Relaxed structures: GeBiTe3

In GeBiTe3, one Bi atom in 6 was replaced by Sn, Sb or Pb. All runs used one cell of 30 atoms, in which the atoms and the lattice relaxed.

GeBiTe3 (P-31m), relaxed in r2SCAN+D3(BJ) (our DFT code):
{"group": "P-31m", "cell": {"a": 7.362, "c": 7.442}, "sites": [["Bi", "2c", "1/3", "2/3", 0], ["Ge", "2e", 0, 0, 0.1618], ["Te", "6k", 0, 0.3343, 0.2689]]}

GeBiTe3 (P-31m), relaxed in rVV10 (our DFT code):
{"group": "P-31m", "cell": {"a": 7.519, "c": 7.269}, "sites": [["Bi", "2c", "1/3", "2/3", 0], ["Ge", "2e", 0, 0, 0.17], ["Te", "6k", 0, 0.3366, 0.2796]]}

GeBiTe3 (P-31m), relaxed in vdW-DF-cx (VASP):
{"group": "P-31m", "cell": {"a": 7.356, "c": 7.228}, "sites": [["Bi", "2c", "1/3", "2/3", 0], ["Ge", "2e", 0, 0, 0.1686], ["Te", "6k", 0, 0.3392, 0.279]]}

Sn substituting for Bi in GeBiTe3 (P-31m), 1 in 6, relaxed in r2SCAN+D3(BJ) (our DFT code):
{"group": "R32", "cell": {"a": 12.701, "c": 22.103}, "sites": [["Bi", "6c", 0, 0, 0.1664], ["Bi", "9e", 0, 0.3312, 0.5], ["Ge", "18f", 0.0003, 0.668, 0.4454], ["Sn", "3b", 0, 0, 0.5], ["Te", "18f", 0.108, 0.8911, 0.409], ["Te", "18f", 0.1099, 0.2214, 0.0761], ["Te", "18f", 0.1101, 0.2227, 0.7431]]}

Sn substituting for Bi in GeBiTe3 (P-31m), 1 in 6, relaxed in rVV10 (our DFT code):
{"group": "R32", "cell": {"a": 12.96, "c": 21.788}, "sites": [["Bi", "6c", 0, 0, 0.1667], ["Bi", "9e", 0, 0.3306, 0.5], ["Ge", "18f", 0.0005, 0.6678, 0.4432], ["Sn", "3b", 0, 0, 0.5], ["Te", "18f", 0.1082, 0.2227, 0.7403], ["Te", "18f", 0.1083, 0.2172, 0.4054], ["Te", "18f", 0.1086, 0.2206, 0.0735]]}

Sb substituting for Bi in GeBiTe3 (P-31m), 1 in 6, relaxed in r2SCAN+D3(BJ) (our DFT code):
{"group": "R32", "cell": {"a": 12.725, "c": 22.3}, "sites": [["Bi", "6c", 0, 0, 0.1668], ["Bi", "9e", 0, 0.3326, 0.5], ["Ge", "18f", 0.0002, 0.6675, 0.554], ["Sb", "3b", 0, 0, 0.5], ["Te", "18f", 0.1084, 0.2178, 0.4114], ["Te", "18f", 0.1102, 0.2219, 0.0768], ["Te", "18f", 0.1106, 0.889, 0.7434]]}

Sb substituting for Bi in GeBiTe3 (P-31m), 1 in 6, relaxed in rVV10 (our DFT code):
{"group": "R32", "cell": {"a": 13.009, "c": 21.682}, "sites": [["Bi", "6c", 0, 0, 0.1667], ["Bi", "9e", 0, 0.3326, 0.5], ["Ge", "18f", 0.0002, 0.6675, 0.557], ["Sb", "3b", 0, 0, 0.5], ["Te", "18f", 0.1069, 0.2171, 0.4073], ["Te", "18f", 0.1085, 0.2209, 0.0729], ["Te", "18f", 0.1092, 0.2208, 0.7396]]}

Pb substituting for Bi in GeBiTe3 (P-31m), 1 in 6, relaxed in r2SCAN+D3(BJ) (our DFT code):
{"group": "R32", "cell": {"a": 12.722, "c": 22.132}, "sites": [["Bi", "6c", 0, 0, 0.1667], ["Bi", "9e", 0, 0.3296, 0.5], ["Ge", "18f", 0.0003, 0.6677, 0.2214], ["Pb", "3b", 0, 0, 0.5], ["Te", "18f", 0.1083, 0.2235, 0.7433], ["Te", "18f", 0.1094, 0.5553, 0.0736], ["Te", "18f", 0.1104, 0.2215, 0.0765]]}

Pb substituting for Bi in GeBiTe3 (P-31m), 1 in 6, relaxed in rVV10 (our DFT code):
{"group": "R32", "cell": {"a": 12.977, "c": 21.844}, "sites": [["Bi", "6c", 0, 0, 0.1672], ["Bi", "9e", 0, 0.3294, 0.5], ["Ge", "18f", 0.0001, 0.6677, 0.2235], ["Pb", "3b", 0, 0, 0.5], ["Te", "18f", 0.1068, 0.2233, 0.7405], ["Te", "18f", 0.1089, 0.2205, 0.074], ["Te", "18f", 0.1105, 0.5552, 0.0705]]}

Pb substituting for Bi in GeBiTe3 (P-31m), 1 in 6, relaxed in vdW-DF-cx (VASP):
{"group": "R32", "cell": {"a": 12.701, "c": 21.518}, "sites": [["Bi", "6c", 0, 0, 0.1673], ["Bi", "9e", 0, 0.3289, 0.5], ["Ge", "18f", 0.0003, 0.6679, 0.2237], ["Pb", "3b", 0, 0, 0.5], ["Te", "18f", 0.1048, 0.2227, 0.7398], ["Te", "18f", 0.107, 0.2195, 0.0734], ["Te", "18f", 0.1091, 0.2213, 0.403]]}
